Relaxed crystal structures

ScNbAs2 (P63/mmc), no spin, relaxed in r2SCAN:
{"group": "P6_3/mmc", "cell": {"a": 3.685, "c": 12.885}, "sites": [["Sc", "2a", 0, 0, 0], ["Nb", "2d", "1/3", "2/3", 0.75], ["As", "4f", "1/3", "2/3", 0.1283]]}

YCuAs2 (P21/m), relaxed in r2SCAN:
{"group": "P2_1/m", "cell": {"a": 3.884, "b": 3.891, "c": 9.931, "beta": 89.37}, "sites": [["Y", "2e", 0.2573, 0.25, 0.2372], ["Cu", "2e", 0.7499, 0.25, 0.4999], ["As", "2e", 0.2458, 0.25, 0.6572], ["As", "2e", 0.7761, 0.25, 0.001]]}

CrMnAs2 (P-3m1), relaxed in r2SCAN:
{"group": "P-3m1", "cell": {"a": 3.688, "c": 5.903}, "sites": [["Cr", "1a", 0, 0, 0], ["Mn", "1b", 0, 0, 0.5], ["As", "2d", "1/3", "2/3", 0.2466]]}

LiBAs2 (Pm), no spin, relaxed in r2SCAN:
{"group": "Pm", "cell": {"a": 5.717, "b": 3.426, "c": 6.869, "beta": 89.29}, "sites": [["As", "1a", 0, 0, 0.015], ["As", "1b", 0.4971, 0.5, 0.9753], ["B", "1a", 0.3451, 0, 0.0979], ["B", "1b", 0.8205, 0.5, 0.1069], ["As", "1a", 0.4248, 0, 0.3987], ["As", "1b", 0.732, 0.5, 0.4039], ["Li", "1a", 0.6987, 0, 0.7241], ["Li", "1b", 0.1837, 0.5, 0.6874]]}

LiYAs2 (P21/m), no spin, relaxed in r2SCAN:
{"group": "P2_1/m", "cell": {"a": 3.896, "b": 3.869, "c": 10.485, "beta": 89.26}, "sites": [["Y", "2e", 0.2579, 0.25, 0.2298], ["Li", "2e", 0.7502, 0.25, 0.5002], ["As", "2e", 0.2446, 0.25, 0.664], ["As", "2e", 0.7863, 0.25, 0.003]]}

LiLaAs2 (P21/m), relaxed in r2SCAN:
{"group": "P2_1/m", "cell": {"a": 4.085, "b": 4.01, "c": 10.839, "beta": 88.87}, "sites": [["La", "2e", 0.2616, 0.25, 0.2352], ["Li", "2e", 0.7504, 0.25, 0.5002], ["As", "2e", 0.2427, 0.25, 0.6535], ["As", "2e", 0.8038, 0.25, 0.0045]]}

YbScAs2 (R-3m), relaxed in r2SCAN:
{"group": "R-3m", "cell": {"a": 3.983, "c": 19.452}, "sites": [["Sc", "3a", 0, 0, 0], ["Yb", "3b", 0, 0, 0.5], ["As", "6c", 0, 0, 0.2546]]}

CaScAs2 (R-3m), no spin, relaxed in r2SCAN:
{"group": "R-3m", "cell": {"a": 4.007, "c": 20.176}, "sites": [["Sc", "3a", 0, 0, 0], ["Ca", "3b", 0, 0, 0.5], ["As", "6c", 0, 0, 0.2596]]}
